Relaxed structures from a DFT study of the Al vacancy at the threading edge (a-type) dislocation in AlN (P63mc)

They can include metastable forms and reference structures, such as a clean host or a free molecule. Learned potentials proposed many of the starting structures, and made any amorphous part.

The defect in the dipole's cell (Al339N340, charge +2, net moment 1 μB), relaxed in r2SCAN:
679
Lattice="26.4386 0 -0.0002 1.6211 26.9622 -0.0001 0 0 9.9566" pbc="T T T"
Al 22.153 10.862 0
Al 20.648 13.511 0.005
Al 23.593 13.627 0.005
Al 19.236 16.264 0.008
Al 24.902 16.54 0.014
Al 1.415 16.761 0
Al 18.268 19.281 0.007
Al 22.015 16.169 0.125
Al 22.972 19.243 0.074
N 20.979 18.147 0.172
N 20.752 18.479 1.451
N 6.072 8.885 1.839
N 8.922 9.117 1.817
N 7.422 11.687 1.849
N 15.724 0.249 1.899
N 18.993 0.157 1.899
N 22.248 0.172 1.899
N 25.548 0.294 1.896
N 12.404 0.43 1.897
N 2.429 0.459 1.896
N 5.758 0.629 1.899
N 9.067 0.667 1.904
N 17.409 2.85 1.895
N 20.626 2.811 1.893
N 23.854 2.854 1.894
N 0.682 2.976 1.894
N 14.159 2.969 1.898
N 3.992 3.151 1.897
N 10.837 3.175 1.891
N 7.371 3.369 1.907
N 19.068 5.495 1.89
N 22.22 5.488 1.89
N 15.924 5.583 1.891
N 25.389 5.562 1.891
N 2.146 5.715 1.893
N 12.773 5.744 1.882
N 5.375 5.951 1.899
N 8.543 6.446 1.885
N 17.608 8.239 1.884
N 20.651 8.174 1.885
N 23.703 8.212 1.885
N 26.727 8.349 1.882
N 14.601 8.391 1.883
N 3.246 8.567 1.874
N 11.649 8.576 1.875
N 19.165 10.902 1.879
N 22.151 10.88 1.884
N 25.119 11.002 1.88
N 16.211 11.064 1.88
N 1.602 11.234 1.88
N 13.29 11.276 1.878
N 4.497 11.49 1.866
N 10.445 11.603 1.858
N 20.66 13.546 1.875
N 23.602 13.626 1.877
N 17.733 13.714 1.878
N 26.493 13.904 1.889
N 14.836 13.968 1.881
N 2.972 14.134 1.877
N 11.936 14.213 1.872
N 5.925 14.308 1.867
N 8.943 14.329 1.866
N 19.231 16.279 1.866
N 16.394 16.647 1.888
N 24.936 16.554 1.891
N 1.425 16.786 1.885
N 4.402 16.947 1.877
N 13.461 16.859 1.879
N 7.432 17.014 1.874
N 10.467 16.984 1.875
N 23.211 19.2 1.938
N 18.096 19.297 1.875
N 26.178 19.414 1.861
N 15.121 19.49 1.875
N 2.777 19.564 1.882
N 12.072 19.621 1.881
N 5.871 19.661 1.882
N 8.979 19.681 1.881
N 20.57 21.681 1.901
N 24.014 21.886 1.921
N 17.12 21.999 1.905
N 27.373 22.096 1.902
N 4.192 22.244 1.893
N 13.835 22.198 1.896
N 7.413 22.324 1.891
N 10.616 22.308 1.892
N 22.244 24.439 1.909
N 18.944 24.483 1.904
N 25.578 24.579 1.903
N 15.605 24.696 1.9
N 2.465 24.756 1.898
N 5.765 24.908 1.896
N 12.293 24.897 1.898
N 9.035 24.975 1.897
N 22.123 16.19 1.951
Al 19.249 18.026 2.434
Al 20.582 23.58 2.447
Al 19.008 1.97 2.475
Al 22.246 1.984 2.475
Al 15.763 2.058 2.476
Al 25.514 2.095 2.474
Al 12.476 2.213 2.482
Al 2.375 2.256 2.474
Al 5.718 2.444 2.473
Al 9.069 2.501 2.476
Al 20.64 4.61 2.477
Al 17.473 4.65 2.478
Al 23.821 4.652 2.477
Al 0.588 4.77 2.477
Al 14.318 4.765 2.483
Al 3.829 4.945 2.473
Al 7.165 5.202 2.467
Al 19.109 7.286 2.482
Al 22.189 7.278 2.482
Al 16.053 7.378 2.483
Al 25.262 7.353 2.482
Al 1.856 7.503 2.481
Al 13.042 7.536 2.489
Al 4.808 7.715 2.476
Al 10.048 7.818 2.487
Al 7.576 8.056 2.45
Al 17.64 10.022 2.483
Al 20.651 9.951 2.485
Al 23.672 9.99 2.486
Al 26.655 10.136 2.482
Al 14.679 10.187 2.48
Al 3.143 10.361 2.475
Al 11.745 10.401 2.469
Al 6.025 10.64 2.468
Al 8.91 10.802 2.465
Al 22.153 12.637 2.494
Al 19.148 12.663 2.487
Al 16.206 12.846 2.482
Al 25.128 12.77 2.488
Al 1.596 13.026 2.48
Al 13.299 13.08 2.473
Al 4.505 13.264 2.474
Al 7.438 13.43 2.473
Al 10.411 13.357 2.474
Al 20.628 15.264 2.517
Al 23.652 15.356 2.511
Al 17.704 15.472 2.499
Al 26.493 15.693 2.489
Al 14.843 15.767 2.478
Al 2.972 15.918 2.479
Al 11.926 15.989 2.477
Al 5.937 16.076 2.476
Al 8.942 16.098 2.474
Al 24.83 18.345 2.456
Al 16.509 18.45 2.477
Al 1.322 18.574 2.474
Al 13.548 18.646 2.473
Al 4.357 18.728 2.474
Al 7.431 18.794 2.473
Al 10.506 18.765 2.473
Al 22.381 20.931 2.466
Al 18.683 21.024 2.467
Al 25.797 21.173 2.451
Al 2.62 21.343 2.471
Al 15.397 21.266 2.468
Al 5.827 21.446 2.472
Al 12.188 21.406 2.471
Al 9.008 21.467 2.472
Al 23.949 23.703 2.459
Al 17.216 23.797 2.472
Al 27.293 23.887 2.472
Al 4.153 24.035 2.473
Al 13.9 23.995 2.472
Al 7.413 24.119 2.473
Al 10.644 24.104 2.473
Al 18.964 26.317 2.471
Al 22.239 26.275 2.474
Al 25.546 26.391 2.47
Al 15.647 26.498 2.475
Al 2.428 26.552 2.474
Al 5.747 26.71 2.472
Al 12.311 26.705 2.473
Al 9.038 26.785 2.472
Al 11.3 4.83 2.575
Al 22.115 17.896 2.59
N 7.528 8.024 4.312
N 6.023 10.624 4.342
N 8.903 10.781 4.32
N 7.442 13.416 4.347
N 19.397 18.137 4.273
N 24.869 18.318 4.328
N 19.01 1.986 4.384
N 22.247 2.003 4.383
N 15.761 2.081 4.385
N 25.513 2.121 4.382
N 2.372 2.282 4.384
N 12.466 2.252 4.388
N 5.718 2.47 4.391
N 9.073 2.531 4.397
N 20.641 4.622 4.379
N 17.476 4.66 4.379
N 23.818 4.666 4.378
N 0.58 4.785 4.378
N 14.312 4.781 4.38
N 11.174 4.941 4.355
N 3.815 4.957 4.38
N 7.149 5.206 4.388
N 19.111 7.289 4.373
N 22.187 7.283 4.373
N 16.06 7.373 4.372
N 25.254 7.354 4.371
N 1.836 7.491 4.366
N 13.061 7.52 4.368
N 4.771 7.688 4.357
N 10.082 7.73 4.362
N 17.638 10.019 4.37
N 20.65 9.955 4.372
N 23.673 9.991 4.373
N 26.659 10.124 4.369
N 14.679 10.175 4.369
N 3.147 10.342 4.364
N 11.742 10.373 4.367
N 22.155 12.647 4.379
N 19.147 12.667 4.369
N 16.21 12.848 4.37
N 25.139 12.762 4.374
N 1.607 13.007 4.37
N 13.292 13.059 4.368
N 4.515 13.249 4.359
N 10.4 13.338 4.352
N 20.629 15.281 4.373
N 23.655 15.357 4.377
N 17.746 15.51 4.378
N 14.849 15.748 4.369
N 26.5 15.674 4.377
N 2.98 15.903 4.369
N 11.923 15.974 4.364
N 5.943 16.067 4.362
N 8.942 16.09 4.36
N 16.539 18.424 4.373
N 1.335 18.563 4.375
N 13.561 18.636 4.374
N 4.361 18.726 4.373
N 7.434 18.795 4.371
N 10.511 18.763 4.371
N 22.039 20.662 4.371
N 18.729 21.012 4.415
N 25.799 21.162 4.395
N 15.419 21.267 4.392
N 2.615 21.353 4.387
N 12.198 21.414 4.383
N 5.825 21.458 4.381
N 9.011 21.478 4.379
N 20.579 23.623 4.375
N 23.956 23.725 4.385
N 17.222 23.815 4.39
N 27.288 23.907 4.389
N 13.903 24.014 4.388
N 4.151 24.058 4.386
N 7.414 24.138 4.384
N 10.646 24.121 4.384
N 18.96 26.344 4.387
N 22.245 26.289 4.39
N 25.549 26.424 4.383
N 15.645 26.525 4.387
N 2.427 26.581 4.385
N 5.748 26.736 4.387
N 12.31 26.732 4.39
N 9.04 26.808 4.388
N 22.123 17.903 4.47
Al 10.835 3.237 4.949
Al 12.748 5.744 4.943
Al 5.352 5.959 4.942
Al 8.504 6.515 4.926
Al 6.067 8.859 4.949
Al 8.905 9.065 4.934
Al 22.122 16.112 4.948
Al 20.801 19.138 4.908
Al 23.374 19.227 4.881
Al 18.99 0.192 4.964
Al 22.254 0.213 4.964
Al 15.713 0.289 4.962
Al 25.56 0.339 4.964
Al 2.436 0.496 4.963
Al 12.396 0.469 4.961
Al 5.76 0.659 4.96
Al 9.062 0.692 4.959
Al 20.627 2.834 4.963
Al 17.408 2.872 4.962
Al 23.857 2.881 4.962
Al 0.685 3.005 4.96
Al 14.155 2.995 4.955
Al 3.99 3.177 4.957
Al 7.365 3.393 4.955
Al 19.069 5.503 4.964
Al 22.219 5.497 4.964
Al 15.925 5.588 4.96
Al 25.386 5.571 4.96
Al 2.137 5.721 4.954
Al 17.605 8.231 4.968
Al 20.65 8.169 4.97
Al 23.704 8.204 4.969
Al 26.729 8.334 4.967
Al 14.599 8.379 4.967
Al 3.241 8.543 4.963
Al 11.635 8.543 4.958
Al 19.155 10.887 4.975
Al 22.154 10.863 4.978
Al 16.199 11.049 4.97
Al 25.136 10.977 4.976
Al 1.622 11.204 4.967
Al 13.272 11.247 4.964
Al 4.513 11.465 4.96
Al 10.42 11.568 4.959
Al 7.429 11.659 4.955
Al 20.647 13.522 4.992
Al 23.628 13.593 4.999
Al 17.726 13.712 4.977
Al 14.813 13.939 4.968
Al 26.525 13.868 4.974
Al 2.999 14.107 4.968
Al 11.913 14.185 4.965
Al 5.941 14.288 4.963
Al 8.939 14.311 4.96
Al 19.261 16.371 4.975
Al 24.978 16.526 4.979
Al 16.368 16.62 4.974
Al 1.457 16.762 4.974
Al 13.448 16.837 4.97
Al 4.422 16.934 4.969
Al 7.438 17.006 4.965
Al 10.462 16.972 4.966
Al 18.088 19.26 4.987
Al 26.225 19.383 5.001
Al 15.121 19.479 4.982
Al 2.802 19.562 4.977
Al 12.071 19.619 4.97
Al 5.882 19.665 4.969
Al 8.982 19.684 4.967
Al 20.463 21.863 5.004
Al 17.094 22.036 4.981
Al 27.421 22.132 4.98
Al 13.828 22.219 4.969
Al 4.208 22.268 4.97
Al 7.418 22.341 4.966
Al 10.615 22.324 4.966
Al 18.922 24.549 4.966
Al 22.242 24.49 4.971
Al 15.592 24.735 4.967
Al 25.612 24.656 4.972
Al 2.481 24.798 4.969
Al 5.773 24.938 4.965
Al 12.285 24.923 4.964
Al 9.035 24.998 4.963
Al 24.278 22.055 5.078
N 6.072 8.884 6.817
N 8.922 9.116 6.796
N 4.497 11.489 6.844
N 10.445 11.603 6.837
N 7.423 11.687 6.827
N 5.926 14.307 6.846
N 8.944 14.329 6.845
N 22.107 16.214 6.838
Al 22.147 17.984 6.782
N 20.821 19.142 6.776
N 23.41 19.24 6.756
N 18.992 0.164 6.877
N 22.251 0.178 6.877
N 15.72 0.257 6.878
N 25.548 0.296 6.875
N 12.403 0.431 6.875
N 2.429 0.46 6.875
N 5.758 0.629 6.878
N 9.067 0.667 6.882
N 20.626 2.814 6.872
N 17.408 2.853 6.873
N 23.855 2.857 6.872
N 0.682 2.977 6.873
N 14.158 2.972 6.876
N 3.992 3.151 6.875
N 10.837 3.176 6.869
N 7.371 3.369 6.886
N 19.068 5.498 6.868
N 22.22 5.491 6.868
N 15.924 5.585 6.869
N 25.389 5.564 6.869
N 2.146 5.716 6.872
N 12.773 5.746 6.86
N 5.375 5.951 6.878
N 8.543 6.446 6.863
N 17.609 8.244 6.862
N 20.652 8.179 6.863
N 23.702 8.216 6.863
N 14.602 8.395 6.862
N 26.726 8.352 6.862
N 3.245 8.567 6.853
N 11.649 8.577 6.853
N 19.167 10.914 6.859
N 22.149 10.89 6.861
N 25.116 11.011 6.863
N 16.216 11.076 6.859
N 1.603 11.234 6.859
N 13.291 11.276 6.856
N 20.659 13.575 6.862
N 17.749 13.747 6.858
N 23.598 13.655 6.878
N 26.495 13.904 6.865
N 14.837 13.969 6.86
N 2.974 14.132 6.855
N 11.937 14.212 6.85
N 19.276 16.413 6.855
N 16.387 16.648 6.86
N 24.938 16.564 6.874
N 1.43 16.781 6.863
N 4.404 16.946 6.857
N 13.464 16.856 6.857
N 7.433 17.014 6.854
N 10.469 16.983 6.854
N 18.104 19.274 6.881
N 26.214 19.399 6.891
N 15.133 19.482 6.873
N 2.789 19.562 6.87
N 12.077 19.619 6.864
N 5.876 19.661 6.864
N 8.982 19.68 6.862
N 20.509 21.818 6.897
N 24.057 21.902 6.892
N 17.115 22.002 6.882
N 27.379 22.094 6.878
N 4.194 22.244 6.873
N 13.837 22.197 6.875
N 7.414 22.324 6.87
N 10.618 22.307 6.871
N 18.936 24.511 6.884
N 22.244 24.456 6.885
N 25.577 24.584 6.88
N 15.604 24.699 6.878
N 2.466 24.757 6.876
N 5.765 24.908 6.875
N 12.294 24.896 6.877
N 9.035 24.974 6.875
Al 7.165 5.202 7.446
Al 7.576 8.056 7.428
Al 11.746 10.402 7.448
Al 6.025 10.64 7.446
Al 8.91 10.802 7.443
Al 17.744 15.529 7.443
Al 22.232 20.734 7.37
Al 18.703 21.03 7.437
Al 19.008 1.974 7.454
Al 22.247 1.987 7.454
Al 15.761 2.063 7.455
Al 25.514 2.096 7.454
Al 12.476 2.215 7.46
Al 2.375 2.256 7.453
Al 5.718 2.444 7.451
Al 9.069 2.501 7.455
Al 20.64 4.613 7.456
Al 17.473 4.652 7.457
Al 23.822 4.654 7.456
Al 0.588 4.771 7.455
Al 14.318 4.767 7.462
Al 3.829 4.945 7.452
Al 19.11 7.289 7.46
Al 22.189 7.281 7.46
Al 16.054 7.381 7.461
Al 25.261 7.356 7.46
Al 1.855 7.504 7.46
Al 13.044 7.538 7.467
Al 4.808 7.715 7.454
Al 10.048 7.818 7.465
Al 17.643 10.029 7.46
Al 20.651 9.958 7.463
Al 23.669 9.996 7.464
Al 26.652 10.141 7.461
Al 14.683 10.192 7.458
Al 3.143 10.361 7.453
Al 19.153 12.68 7.464
Al 22.147 12.65 7.471
Al 25.123 12.786 7.468
Al 16.218 12.864 7.456
Al 1.594 13.026 7.458
Al 13.302 13.081 7.452
Al 4.505 13.263 7.452
Al 7.439 13.429 7.451
Al 10.412 13.357 7.453
Al 20.636 15.317 7.469
Al 23.614 15.408 7.49
Al 26.486 15.693 7.461
Al 14.852 15.767 7.457
Al 2.972 15.914 7.457
Al 11.929 15.989 7.454
Al 5.938 16.075 7.454
Al 8.943 16.098 7.453
Al 19.464 18.175 7.461
Al 24.821 18.347 7.484
Al 16.548 18.435 7.465
Al 1.337 18.564 7.469
Al 13.558 18.641 7.457
Al 4.363 18.726 7.458
Al 7.434 18.793 7.454
Al 10.51 18.764 7.454
Al 25.803 21.163 7.464
Al 2.622 21.342 7.456
Al 15.403 21.263 7.452
Al 5.828 21.446 7.453
Al 12.19 21.405 7.452
Al 9.009 21.467 7.452
Al 20.577 23.621 7.468
Al 23.935 23.702 7.466
Al 17.217 23.801 7.453
Al 27.291 23.886 7.457
Al 4.153 24.035 7.454
Al 13.901 23.993 7.452
Al 7.413 24.119 7.452
Al 10.645 24.103 7.452
Al 18.959 26.33 7.454
Al 22.242 26.284 7.453
Al 25.546 26.392 7.457
Al 15.647 26.5 7.454
Al 2.428 26.552 7.454
Al 5.747 26.71 7.452
Al 12.311 26.705 7.452
Al 9.038 26.785 7.451
Al 11.3 4.831 7.554
N 11.174 4.94 9.334
N 25.254 7.355 9.349
N 1.834 7.494 9.345
N 13.06 7.519 9.346
N 4.769 7.689 9.335
N 10.081 7.731 9.34
N 7.527 8.024 9.291
N 17.637 10.017 9.347
N 20.65 9.955 9.35
N 26.651 10.136 9.348
N 14.676 10.173 9.345
N 3.142 10.346 9.343
N 11.741 10.373 9.345
N 6.021 10.626 9.32
N 8.902 10.782 9.298
N 19.144 12.665 9.346
N 16.203 12.841 9.343
N 1.591 13.018 9.35
N 13.291 13.062 9.347
N 4.507 13.253 9.338
N 10.399 13.34 9.331
N 7.438 13.418 9.326
N 20.642 15.279 9.339
N 17.732 15.488 9.327
N 2.95 15.909 9.349
N 11.928 15.977 9.343
N 5.931 16.07 9.341
N 8.94 16.092 9.339
N 22.379 20.882 9.343
N 19.009 1.984 9.363
N 22.247 1.999 9.362
N 15.762 2.077 9.364
N 25.512 2.115 9.361
N 12.466 2.25 9.366
N 2.371 2.28 9.362
N 5.717 2.469 9.37
N 9.073 2.53 9.376
N 20.641 4.621 9.357
N 17.476 4.659 9.357
N 23.819 4.665 9.357
N 0.579 4.784 9.357
N 14.312 4.78 9.358
N 3.814 4.957 9.359
N 7.148 5.206 9.367
N 19.111 7.288 9.351
N 22.187 7.283 9.352
N 16.059 7.372 9.35
N 23.671 9.994 9.35
N 22.15 12.643 9.351
N 25.115 12.794 9.352
N 23.529 15.45 9.369
N 26.435 15.695 9.354
N 14.859 15.754 9.352
N 19.664 18.048 9.386
N 24.535 18.339 9.38
N 16.676 18.417 9.364
N 1.232 18.558 9.364
N 13.602 18.633 9.355
N 4.327 18.726 9.355
N 7.426 18.795 9.35
N 10.521 18.763 9.351
N 18.749 21.022 9.374
N 25.757 21.174 9.381
N 2.593 21.349 9.368
N 15.434 21.264 9.37
N 12.204 21.411 9.361
N 5.818 21.456 9.36
N 9.011 21.476 9.358
N 20.588 23.589 9.394
N 23.94 23.713 9.379
N 17.226 23.809 9.37
N 27.281 23.899 9.369
N 13.906 24.009 9.367
N 4.147 24.053 9.365
N 7.412 24.136 9.363
N 10.647 24.118 9.363
N 18.963 26.333 9.371
N 22.242 26.286 9.37
N 25.545 26.407 9.367
N 15.647 26.521 9.366
N 2.425 26.576 9.364
N 5.747 26.734 9.366
N 12.311 26.729 9.368
N 9.039 26.806 9.367
Al 18.99 0.188 9.942
Al 22.253 0.206 9.942
Al 15.715 0.282 9.941
Al 25.555 0.33 9.941
Al 2.434 0.493 9.941
Al 12.397 0.467 9.939
Al 5.76 0.657 9.938
Al 9.063 0.691 9.938
Al 20.627 2.832 9.941
Al 17.408 2.87 9.94
Al 23.857 2.878 9.94
Al 0.683 3.002 9.938
Al 14.156 2.993 9.934
Al 3.989 3.177 9.935
Al 10.835 3.236 9.927
Al 7.364 3.392 9.933
Al 19.069 5.501 9.942
Al 22.22 5.497 9.942
Al 15.925 5.587 9.938
Al 25.386 5.572 9.939
Al 2.135 5.723 9.932
Al 12.749 5.743 9.921
Al 5.351 5.959 9.92
Al 8.503 6.516 9.904
Al 17.604 8.23 9.946
Al 20.65 8.168 9.948
Al 23.704 8.206 9.947
Al 26.726 8.34 9.944
Al 14.598 8.378 9.944
Al 3.239 8.545 9.941
Al 11.634 8.543 9.937
Al 6.066 8.86 9.927
Al 8.904 9.066 9.913
Al 16.196 11.044 9.946
Al 1.617 11.21 9.946
Al 13.272 11.248 9.942
Al 4.511 11.467 9.939
Al 10.419 11.569 9.937
Al 7.428 11.66 9.933
Al 17.715 13.694 9.949
Al 14.813 13.94 9.945
Al 2.99 14.11 9.947
Al 11.913 14.186 9.943
Al 5.937 14.289 9.941
Al 8.938 14.312 9.939
Al 13.455 16.837 9.949
Al 4.404 16.933 9.948
Al 7.432 17.005 9.943
Al 10.463 16.972 9.944
Al 26.075 19.394 9.946
Al 15.188 19.47 9.943
Al 12.091 19.616 9.945
Al 5.865 19.662 9.946
Al 8.983 19.682 9.944
Al 20.549 21.735 9.926
Al 24.029 21.919 9.922
Al 17.122 22.019 9.945
Al 13.837 22.211 9.946
Al 4.195 22.261 9.947
Al 7.415 22.338 9.944
Al 10.617 22.32 9.943
Al 18.933 24.523 9.943
Al 22.242 24.48 9.946
Al 25.587 24.617 9.946
Al 15.597 24.728 9.943
Al 2.473 24.789 9.945
Al 5.77 24.934 9.943
Al 12.287 24.92 9.942
Al 9.035 24.996 9.941
Al 19.154 10.883 9.952
Al 25.126 10.993 9.951
Al 26.508 13.881 9.955
Al 16.389 16.619 9.953
Al 2.747 19.557 9.951
Al 27.376 22.116 9.952
